Relaxed crystal structures

Ge5C2F2 (Cmcm), relaxed in r2SCAN+rVV10:
{"group": "Cmcm", "cell": {"a": 2.593, "b": 53.344, "c": 4.131}, "sites": [["Ge", "4c", 0, 0.0134, 0.25], ["Ge", "4c", 0, 0.0627, 0.25], ["Ge", "4c", 0, 0.1126, 0.25], ["Ge", "4c", 0, 0.814, 0.25], ["Ge", "4c", 0, 0.8615, 0.25], ["C", "8f", 0, 0.25, 0.0815], ["F", "4c", 0, 0.1886, 0.25], ["F", "4c", 0, 0.9364, 0.25]]}

Ge5C2F2 (P-3m1), relaxed in r2SCAN+rVV10:
{"group": "P-3m1", "cell": {"a": 3.2, "c": 15.266}, "sites": [["Ge", "1a", 0, 0, 0], ["Ge", "2d", "1/3", "2/3", 0.144], ["C", "2d", "1/3", "2/3", 0.2752], ["Ge", "2d", "2/3", "1/3", 0.3158], ["F", "2d", "2/3", "1/3", 0.4281]]}

GeCF (P-3m1), relaxed in r2SCAN+rVV10:
{"group": "P-3m1", "cell": {"a": 3.231, "c": 8.533}, "sites": [["C", "2c", 0, 0, 0.0941], ["Ge", "2d", "1/3", "2/3", 0.171], ["F", "2d", "1/3", "2/3", 0.3716]]}

Ge5C2F2 (P-3m1), relaxed in r2SCAN+rVV10:
{"group": "P-3m1", "cell": {"a": 4.191, "c": 63.647}, "sites": [["Ge", "2c", 0, 0, 0.0193], ["Ge", "2d", "1/3", "2/3", 0.0311], ["Ge", "2d", "1/3", "2/3", 0.0698], ["Ge", "2d", "2/3", "1/3", 0.0816], ["Ge", "2d", "2/3", "1/3", 0.1202], ["Ge", "2c", 0, 0, 0.1319], ["Ge", "2c", 0, 0, 0.1705], ["Ge", "2d", "1/3", "2/3", 0.1824], ["Ge", "2d", "1/3", "2/3", 0.2211], ["Ge", "2d", "2/3", "1/3", 0.2317], ["F", "2d", "2/3", "1/3", 0.2592], ["C", "12j", 0.3333, -0.0001, 0.3033], ["F", "2c", 0, 0, 0.3474], ["Ge", "2c", 0, 0, 0.3751], ["Ge", "2d", "1/3", "2/3", 0.3838], ["F", "2d", "1/3", "2/3", 0.4119], ["F", "2d", "2/3", "1/3", 0.4072], ["Ge", "2d", "2/3", "1/3", 0.4356], ["Ge", "2c", 0, 0, 0.4442], ["F", "2c", 0, 0, 0.4724], ["F", "2d", "1/3", "2/3", 0.4674], ["Ge", "2d", "1/3", "2/3", 0.4957]]}

Ge5C2F2 (P-1), relaxed in r2SCAN+rVV10:
{"group": "P-1", "cell": {"a": 4.19, "b": 4.179, "c": 61.746, "alpha": 91.84, "beta": 89.74, "gamma": 119.83}, "sites": [["Ge", "2i", 0.0046, 0.0117, 0.0199], ["Ge", "2i", 0.3414, 0.6856, 0.0321], ["Ge", "2i", 0.3505, 0.709, 0.072], ["Ge", "2i", 0.6873, 0.383, 0.0842], ["Ge", "2i", 0.6965, 0.4063, 0.1241], ["Ge", "2i", 0.0332, 0.0803, 0.1363], ["Ge", "2i", 0.0424, 0.1036, 0.1761], ["Ge", "2i", 0.3792, 0.7776, 0.1884], ["Ge", "2i", 0.3885, 0.8011, 0.2282], ["Ge", "2i", 0.7253, 0.4753, 0.2406], ["Ge", "2i", 0.7323, 0.4923, 0.2806], ["Ge", "2i", 0.0683, 0.1656, 0.2911], ["F", "2i", 0.0739, 0.1955, 0.3213], ["F", "2i", 0.4139, 0.8404, 0.312], ["Ge", "2i", 0.3761, 0.6811, 0.3395], ["F", "2i", 0.7155, 0.5266, 0.3369], ["C", "2i", 0.362, 0.0867, 0.3937], ["C", "2i", 0.6955, 0.087, 0.3937], ["C", "2i", 0.0287, 0.4202, 0.3937], ["C", "2i", 0.0289, 0.7539, 0.3937], ["C", "2i", 0.3622, 0.4204, 0.3937], ["C", "2i", 0.6955, 0.7535, 0.3938], ["F", "2i", 0.6774, 0.3012, 0.4527], ["Ge", "2i", 0.0219, 0.157, 0.4482], ["F", "2i", -0.0104, -0.0103, 0.4754], ["F", "2i", 0.3272, 0.6341, 0.4656], ["Ge", "2i", 0.3322, 0.6633, 0.4962]]}

Ge5C2F2 (P-1), relaxed in r2SCAN+rVV10:
{"group": "P-1", "cell": {"a": 4.182, "b": 9.787, "c": 31, "alpha": 88.21, "beta": 90.02, "gamma": 89.96}, "sites": [["Ge", "2i", 0.0008, 0.1257, -0.0022], ["Ge", "2i", 0.5002, 0.4534, 0.0373], ["Ge", "2i", 0.5008, 0.2023, 0.0334], ["Ge", "2i", -0.0008, 0.7816, 0.0768], ["Ge", "2i", 0.0002, 0.5312, 0.0734], ["Ge", "2i", 0.5018, 0.1086, 0.1074], ["Ge", "2i", 0.499, 0.8565, 0.1134], ["Ge", "2i", 0.0008, 0.4384, 0.1477], ["Ge", "2i", 0.0021, 0.1885, 0.1417], ["Ge", "2i", 0.4982, 0.763, 0.189], ["Ge", "2i", 0.5007, 0.51, 0.1855], ["Ge", "2i", 0.0025, 0.0967, 0.215], ["Ge", "2i", -0.0026, 0.846, 0.2249], ["Ge", "2i", 0.5019, 0.4189, 0.2612], ["Ge", "2i", 0.5023, 0.1688, 0.2493], ["Ge", "2i", -0.0123, 0.767, 0.3026], ["Ge", "2i", 0.0008, 0.51, 0.2937], ["Ge", "2i", 0.4823, 0.8383, 0.3404], ["Ge", "2i", 0.1022, 0.2083, 0.3683], ["Ge", "2i", 0.5574, 0.5512, 0.4021], ["F", "2i", 0.5181, 0.0244, 0.287], ["F", "2i", 0.4739, 0.7608, 0.3958], ["F", "2i", -0.0008, 0.4194, 0.3459], ["F", "2i", 0.0308, 0.1723, 0.3123], ["F", "2i", 0.5056, 0.5785, 0.3433], ["F", "2i", 0.4991, 0.2718, 0.3558], ["F", "2i", 0.9647, 0.6162, 0.4004], ["F", "2i", 0.4557, -0.0053, 0.3672], ["C", "2i", 0.167, 0, 0.5], ["C", "2i", 0.3331, 0.1249, 0.4998], ["C", "2i", 0.667, 0.125, 0.4998], ["C", "2i", 0.1669, 0.2499, 0.4998], ["C", "2i", 0.8332, 0.2498, 0.4998], ["C", "2i", 0.3328, 0.3749, 0.4997], ["C", "2i", 0.6672, 0.3749, 0.4999], ["C", "2i", 0.1669, 0.5, 0.4999]]}

Ge5C2F2 (P-1), relaxed in r2SCAN+rVV10:
{"group": "P-1", "cell": {"a": 4.17, "b": 9.724, "c": 31.428, "alpha": 90.23, "beta": 85.37, "gamma": 90.2}, "sites": [["Ge", "2i", 0.2364, 0.291, 0.0211], ["Ge", "2i", 0.2392, 0.0389, 0.018], ["Ge", "2i", 0.7189, 0.6251, 0.0528], ["Ge", "2i", 0.7153, 0.3739, 0.0564], ["Ge", "2i", 0.1951, 0.9547, 0.0914], ["Ge", "2i", 0.1974, 0.7019, 0.0889], ["Ge", "2i", 0.6697, 0.2903, 0.1306], ["Ge", "2i", 0.6747, 0.0402, 0.1256], ["Ge", "2i", 0.1537, 0.6164, 0.1625], ["Ge", "2i", 0.1462, 0.3626, 0.169], ["Ge", "2i", 0.6307, 0.9591, 0.1986], ["Ge", "2i", 0.6348, 0.7055, 0.1952], ["Ge", "2i", 0.0959, 0.2822, 0.2465], ["Ge", "2i", 0.1059, 0.0171, 0.2393], ["Ge", "2i", 0.5909, 0.6582, 0.2719], ["Ge", "2i", 0.5778, 0.3977, 0.2755], ["Ge", "2i", 0.0848, 0.796, 0.2849], ["Ge", "2i", 0.1453, 0.3009, 0.378], ["Ge", "2i", 0.1816, 0.6414, 0.4016], ["Ge", "2i", 0.7356, 0.9758, 0.3771], ["F", "2i", 0.0397, 0.843, 0.341], ["F", "2i", 0.5373, 0.3573, 0.3326], ["F", "2i", 0.1633, 0.5853, 0.346], ["F", "2i", 0.0492, 0.1856, 0.3356], ["F", "2i", 0.562, 0.9932, 0.3273], ["F", "2i", 0.4204, 0.1766, 0.3987], ["F", "2i", 0.5231, 0.5294, 0.4067], ["F", "2i", 0.5001, 0.8063, 0.3901], ["C", "2i", 0.167, 0, 0.5], ["C", "2i", 0.3345, 0.125, 0.4977], ["C", "2i", 0.6682, 0.1248, 0.4976], ["C", "2i", 0.1692, 0.25, 0.4964], ["C", "2i", 0.8353, 0.25, 0.4962], ["C", "2i", 0.3347, 0.3751, 0.4973], ["C", "2i", 0.6685, 0.3751, 0.497], ["C", "2i", 0.1668, 0.4999, 0.5002]]}

Ge5C2F2 (P1), relaxed in r2SCAN+rVV10:
{"group": "P1", "cell": {"a": 4.18, "b": 8.87, "c": 31.55, "alpha": 90.77, "beta": 90.41, "gamma": 75.91}, "sites": [["Ge", "1a", 0.7895, 0.9211, 0.0053], ["Ge", "1a", 0.1074, 0.2926, 0.0476], ["Ge", "1a", 0.5296, 0.4452, 0.0369], ["Ge", "1a", 0.4238, 0.6631, 0.0875], ["Ge", "1a", 0.8452, 0.8169, 0.0774], ["Ge", "1a", 0.7411, 0.0345, 0.1284], ["Ge", "1a", 0.1624, 0.1889, 0.1197], ["Ge", "1a", 0.0579, 0.4059, 0.1715], ["Ge", "1a", 0.4798, 0.5583, 0.1594], ["Ge", "1a", 0.3758, 0.7743, 0.2103], ["Ge", "1a", 0.7974, 0.9276, 0.1998], ["Ge", "1a", 0.6874, 0.1539, 0.248], ["Ge", "1a", 0.1091, 0.3088, 0.2455], ["Ge", "1a", 0.0001, 0.5354, 0.2952], ["Ge", "1a", 0.4256, 0.6815, 0.2837], ["Ge", "1a", -0.7898, -0.9241, -0.0039], ["Ge", "1a", -0.1024, -0.2985, -0.0453], ["Ge", "1a", -0.5251, -0.4511, -0.035], ["Ge", "1a", -0.4266, -0.6662, -0.0866], ["Ge", "1a", -0.8467, -0.8201, -0.076], ["Ge", "1a", -0.7317, -0.0413, -0.1257], ["Ge", "1a", -0.1551, -0.1949, -0.1173], ["Ge", "1a", -0.067, -0.4072, -0.1705], ["Ge", "1a", -0.4861, -0.5607, -0.1588], ["Ge", "1a", -0.3564, -0.7842, -0.2073], ["Ge", "1a", -0.7793, -0.939, -0.1972], ["Ge", "1a", -0.7292, -0.1433, -0.2525], ["Ge", "1a", -0.1378, -0.3017, -0.2438], ["Ge", "1a", 0.0634, -0.5429, -0.2874], ["Ge", "1a", -0.3475, -0.6991, -0.2811], ["Ge", "1a", 0.7597, 0.1681, 0.3547], ["Ge", "1a", 1.0238, 0.6541, 0.4002], ["Ge", "1a", -0.0492, -0.9665, -0.3095], ["Ge", "1a", -0.7251, -0.2658, -0.3858], ["Ge", "1a", -0.9214, -0.6581, -0.3934], ["F", "1a", 0.0252, 0.4885, 0.3511], ["F", "1a", 0.3407, 0.8617, 0.3088], ["F", "1a", 0.7418, 0.05, 0.298], ["F", "1a", 0.605, 0.3355, 0.3196], ["F", "1a", 0.1717, 0.1681, 0.3369], ["F", "1a", 0.8827, 0.8048, 0.3633], ["F", "1a", 0.4486, 0.6287, 0.3826], ["F", "1a", 0.0189, -0.4936, -0.3444], ["F", "1a", -0.4017, -1.046, -0.3108], ["F", "1a", -0.9629, -1.0358, -0.3633], ["F", "1a", -0.6054, -0.3011, -0.3304], ["F", "1a", -0.3966, -0.1796, -0.3997], ["F", "1a", -0.7789, -0.7923, -0.3502], ["F", "1a", -0.3524, -0.6477, -0.3796], ["C", "1a", 0.191, -0.0687, 0.5032], ["C", "1a", 0.9535, 0.0743, 0.5028], ["C", "1a", 0.3822, 0.2171, 0.5024], ["C", "1a", 0.6194, 0.074, 0.5027], ["C", "1a", 0.0479, 0.217, 0.5023], ["C", "1a", 0.8106, 0.3602, 0.5026], ["C", "1a", 0.2393, 0.503, 0.5034], ["C", "1a", 0.4764, 0.3599, 0.5026], ["C", "1a", 0.905, 0.5028, 0.5034], ["C", "1a", 0.6679, 0.6459, 0.5038], ["C", "1a", 1.0963, 0.7887, 0.5037], ["C", "1a", 0.3339, 0.6456, 0.5038], ["C", "1a", 0.7622, 0.7885, 0.5037], ["C", "1a", 0.5251, 0.9314, 0.5032]]}

Ge5C2F2 (P-1), relaxed in r2SCAN+rVV10:
{"group": "P-1", "cell": {"a": 4.171, "b": 9.869, "c": 31.386, "alpha": 97.07, "beta": 89.55, "gamma": 89.92}, "sites": [["Ge", "2i", 0.2492, 0.2983, 0.0183], ["Ge", "2i", 0.2486, 0.0477, 0.0178], ["Ge", "2i", 0.7471, 0.6447, 0.0557], ["Ge", "2i", 0.7473, 0.3936, 0.054], ["Ge", "2i", 0.2424, 0.9911, 0.0918], ["Ge", "2i", 0.245, 0.7407, 0.0914], ["Ge", "2i", 0.7434, 0.336, 0.1278], ["Ge", "2i", 0.7393, 0.0852, 0.1276], ["Ge", "2i", 0.2423, 0.6835, 0.1654], ["Ge", "2i", 0.242, 0.4325, 0.1633], ["Ge", "2i", 0.7251, 1.0286, 0.2016], ["Ge", "2i", 0.7403, 0.7784, 0.2016], ["Ge", "2i", 0.2462, 0.3709, 0.2366], ["Ge", "2i", 0.2201, 0.1237, 0.2367], ["Ge", "2i", 0.7372, 0.7219, 0.2762], ["Ge", "2i", 0.7468, 0.4702, 0.269], ["Ge", "2i", 0.2552, 1.0712, 0.3119], ["Ge", "2i", 0.2338, 0.8204, 0.3102], ["Ge", "2i", 0.1563, 0.2632, 0.4001], ["Ge", "2i", 0.6049, 0.5884, 0.3697], ["F", "2i", 0.2517, 0.8052, 0.366], ["F", "2i", 0.755, 0.4203, 0.3232], ["F", "2i", 0.6948, 1.0803, 0.3136], ["F", "2i", 0.122, 1.0697, 0.3703], ["F", "2i", 0.2553, 0.2569, 0.3347], ["F", "2i", 0.5449, 0.2027, 0.412], ["F", "2i", 0.2665, 0.5616, 0.3332], ["F", "2i", 0.4366, 0.4729, 0.4041], ["C", "2i", 0.1673, 0, 0.5], ["C", "2i", 0.3328, 0.1255, 0.502], ["C", "2i", 0.6671, 0.1257, 0.502], ["C", "2i", 0.1672, 0.251, 0.5028], ["C", "2i", 0.8322, 0.251, 0.5028], ["C", "2i", 0.3328, 0.3759, 0.5019], ["C", "2i", 0.6672, 0.3757, 0.5018], ["C", "2i", 0.1673, 0.5001, 0.5001]]}

Ge5C2F2 (P-1), relaxed in r2SCAN+rVV10:
{"group": "P-1", "cell": {"a": 4.167, "b": 9.806, "c": 32.562, "alpha": 100.7, "beta": 94.18, "gamma": 89.98}, "sites": [["Ge", "2i", 0.2597, 0.3024, 0.0172], ["Ge", "2i", 0.2597, 0.0513, 0.0171], ["Ge", "2i", 0.7817, 0.657, 0.0553], ["Ge", "2i", 0.7798, 0.4043, 0.0524], ["Ge", "2i", 0.3002, 1.0104, 0.0891], ["Ge", "2i", 0.3017, 0.7605, 0.0904], ["Ge", "2i", 0.8213, 0.3633, 0.1246], ["Ge", "2i", 0.8198, 0.1109, 0.1237], ["Ge", "2i", 0.3434, 0.7203, 0.1631], ["Ge", "2i", 0.3412, 0.4675, 0.1592], ["Ge", "2i", 0.8654, 1.0696, 0.1958], ["Ge", "2i", 0.8646, 0.82, 0.2], ["Ge", "2i", 0.3798, 0.429, 0.2311], ["Ge", "2i", 0.3849, 0.1787, 0.2275], ["Ge", "2i", 0.9095, 0.7774, 0.2741], ["Ge", "2i", 0.8995, 0.5218, 0.2667], ["Ge", "2i", 0.3591, 1.1258, 0.2973], ["Ge", "2i", 0.4291, 0.8841, 0.3066], ["Ge", "2i", 1.1138, 0.2461, 0.3973], ["Ge", "2i", 0.4056, 0.6812, 0.3795], ["F", "2i", 0.473, 0.8757, 0.3619], ["F", "2i", 0.9285, 0.444, 0.3112], ["F", "2i", 0.9205, 0.1401, 0.2952], ["F", "2i", 1.0081, 0.077, 0.3687], ["F", "2i", 0.4204, 0.2604, 0.3418], ["F", "2i", 0.486, 0.1873, 0.4182], ["F", "2i", 0.4346, 0.6216, 0.3236], ["F", "2i", 0.9851, 0.7206, 0.369], ["C", "2i", 0.1673, 0, 0.5], ["C", "2i", 0.3344, 0.1264, 0.5026], ["C", "2i", 0.6686, 0.1264, 0.5027], ["C", "2i", 0.1692, 0.2521, 0.5036], ["C", "2i", 0.8347, 0.2521, 0.5036], ["C", "2i", 0.3343, 0.3767, 0.5025], ["C", "2i", 0.6686, 0.3766, 0.5025], ["C", "2i", 0.1674, 0.5001, 0.5]]}

Ge5C2F2 (P1), relaxed in r2SCAN+rVV10:
{"group": "P1", "cell": {"a": 4.187, "b": 4.162, "c": 62.05, "alpha": 91.97, "beta": 89.24, "gamma": 119.92}, "sites": [["Ge", "1a", 0, 0, 0.0198], ["Ge", "1a", 0.3353, 0.6742, 0.032], ["Ge", "1a", 0.3388, 0.6964, 0.0717], ["Ge", "1a", 0.6741, 0.3706, 0.0839], ["Ge", "1a", 0.6776, 0.3928, 0.1235], ["Ge", "1a", 0.0129, 0.067, 0.1357], ["Ge", "1a", 0.0165, 0.0893, 0.1754], ["Ge", "1a", 0.3518, 0.7634, 0.1876], ["Ge", "1a", 0.3542, 0.7852, 0.2273], ["Ge", "1a", 0.6893, 0.4593, 0.2395], ["Ge", "1a", 0.7055, 0.4838, 0.2791], ["Ge", "1a", 0.0395, 0.1556, 0.2911], ["Ge", "1a", -0.0035, -0.0222, -0.0199], ["Ge", "1a", 0.6612, 0.3036, -0.0321], ["Ge", "1a", 0.6577, 0.2814, -0.0717], ["Ge", "1a", 0.3223, 0.6071, -0.0839], ["Ge", "1a", 0.3188, 0.5849, -0.1236], ["Ge", "1a", -0.0165, -0.0893, -0.1358], ["Ge", "1a", -0.02, -0.1115, -0.1754], ["Ge", "1a", 0.6446, 0.2143, -0.1877], ["Ge", "1a", 0.6409, 0.1919, -0.2273], ["Ge", "1a", 0.3056, 0.5175, -0.2397], ["Ge", "1a", 0.3043, 0.5022, -0.2795], ["Ge", "1a", -0.0305, -0.1717, -0.29], ["Ge", "1a", -0.0103, 0.2214, 0.3311], ["Ge", "1a", 0.6869, 0.8744, 0.367], ["Ge", "1a", 0.088, -0.092, 0.4165], ["Ge", "1a", 0.4581, 0.7204, 0.4599], ["Ge", "1a", -0.3404, -0.6862, -0.3381], ["Ge", "1a", -0.2328, 0.0362, -0.3801], ["F", "1a", 0.4519, 0.4166, 0.3462], ["F", "1a", 0.139, 0.7168, 0.328], ["F", "1a", 1.0055, 0.6967, 0.3707], ["F", "1a", 0.3324, 0.3192, 0.4011], ["F", "1a", 0.5282, -0.0586, 0.4305], ["F", "1a", 0.1758, 0.2704, 0.4435], ["F", "1a", 0.8195, 0.5962, 0.4577], ["F", "1a", -0.0296, -0.1991, -0.3201], ["F", "1a", -0.3742, -0.8432, -0.3106], ["F", "1a", -0.6614, -0.5158, -0.3356], ["F", "1a", -0.5636, -0.451, -0.3864], ["F", "1a", 0.0363, -0.1206, -0.3654], ["C", "1a", 0.4447, 0.1491, 0.5124], ["C", "1a", 0.7779, 0.1495, 0.5124], ["C", "1a", 0.1114, 0.4826, 0.5124], ["C", "1a", 0.1113, 0.8163, 0.5124], ["C", "1a", 0.4446, 0.4829, 0.5124], ["C", "1a", 0.7782, 0.816, 0.5124], ["C", "1a", 0.4514, -0.155, 0.5662], ["C", "1a", -0.2152, -0.1547, 0.5662], ["C", "1a", 0.1183, 0.1784, 0.5662], ["C", "1a", 0.118, 0.512, 0.5662], ["C", "1a", 0.4515, 0.1786, 0.5662], ["C", "1a", -0.215, 0.5115, 0.5662]]}

Ge5C2F2 (P21/m), relaxed in r2SCAN+rVV10:
{"group": "P2_1/m", "cell": {"a": 7.249, "b": 4.138, "c": 33.235, "beta": 94.4}, "sites": [["Ge", "2e", 0.0314, 0.25, 0.3033], ["Ge", "2e", 0.1585, 0.25, 0.8138], ["Ge", "2e", 0.212, 0.25, 0.4144], ["Ge", "2e", 0.2637, 0.25, 0.6257], ["Ge", "2e", 0.287, 0.25, 0.1149], ["Ge", "2e", 0.3266, 0.25, 0.1881], ["Ge", "2e", 0.3615, 0.25, 0.5563], ["Ge", "2e", 0.4431, 0.25, 0.6942], ["Ge", "2e", 0.6695, 0.25, 0.2029], ["Ge", "2e", 0.6969, 0.25, 0.2765], ["Ge", "2e", 0.6935, 0.25, 0.5503], ["Ge", "2e", 0.7464, 0.25, 0.4786], ["Ge", "2e", 0.7927, 0.25, 0.7125], ["Ge", "2e", 0.8206, 0.25, 0.7873], ["Ge", "2e", 0.9275, 0.25, 0.3711], ["C", "4f", 0.0833, 0.5829, 0.9998], ["C", "4f", 0.2498, 0.0828, 0.9995], ["C", "4f", 0.4166, 0.5829, 0.9998], ["F", "2e", 0.0891, 0.25, 0.0837], ["F", "2e", 0.1369, 0.25, 0.8658], ["F", "2e", 0.3826, 0.25, 0.377], ["F", "2e", 0.4728, 0.25, 0.086], ["F", "2e", 0.7077, 0.25, 0.8845], ["F", "2e", 0.992, 0.25, 0.4736]]}

Ge5C2F2 (P-1), relaxed in r2SCAN+rVV10:
{"group": "P-1", "cell": {"a": 4.167, "b": 9.766, "c": 33.018, "alpha": 87.99, "beta": 89.8, "gamma": 89.99}, "sites": [["Ge", "2i", 0.0001, 0.1258, -0.0013], ["Ge", "2i", 0.499, 0.4534, 0.035], ["Ge", "2i", 0.4991, 0.2023, 0.0321], ["Ge", "2i", -0.0021, 0.7814, 0.0714], ["Ge", "2i", -0.0019, 0.5307, 0.0688], ["Ge", "2i", 0.4972, 0.109, 0.1017], ["Ge", "2i", 0.497, 0.857, 0.1054], ["Ge", "2i", -0.0035, 0.4374, 0.1388], ["Ge", "2i", -0.0037, 0.187, 0.1343], ["Ge", "2i", 0.495, 0.7637, 0.1761], ["Ge", "2i", 0.4956, 0.5115, 0.1734], ["Ge", "2i", -0.0056, 0.0963, 0.2036], ["Ge", "2i", -0.0061, 0.844, 0.2099], ["Ge", "2i", 0.4889, 0.4228, 0.2444], ["Ge", "2i", 0.4934, 0.1708, 0.2357], ["Ge", "2i", -0.0172, 0.7609, 0.2819], ["Ge", "2i", -0.0145, 0.5067, 0.2772], ["Ge", "2i", 0.4799, 0.8065, 0.3197], ["Ge", "2i", 0.0503, 0.341, 0.3344], ["Ge", "2i", 0.5493, 0.6723, 0.3833], ["F", "2i", 0.4941, 0.0449, 0.2757], ["F", "2i", 0.4761, -0.0473, 0.3481], ["F", "2i", 0.481, 0.337, 0.3345], ["F", "2i", 0.9936, 0.1897, 0.3093], ["F", "2i", 0.9837, 0.3078, 0.3845], ["F", "2i", 0.4841, 0.5074, 0.4008], ["F", "2i", 0.4989, 0.7737, 0.424], ["F", "2i", 0.9819, 0.6637, 0.3823], ["C", "2i", 0.1673, 0, 0.5], ["C", "2i", 0.333, 0.1251, 0.4969], ["C", "2i", 0.6671, 0.1251, 0.4969], ["C", "2i", 0.1671, 0.2505, 0.4957], ["C", "2i", 0.8332, 0.2505, 0.4957], ["C", "2i", 0.333, 0.3755, 0.497], ["C", "2i", 0.6672, 0.3756, 0.497], ["C", "2i", 0.1673, 0.5, 0.5]]}
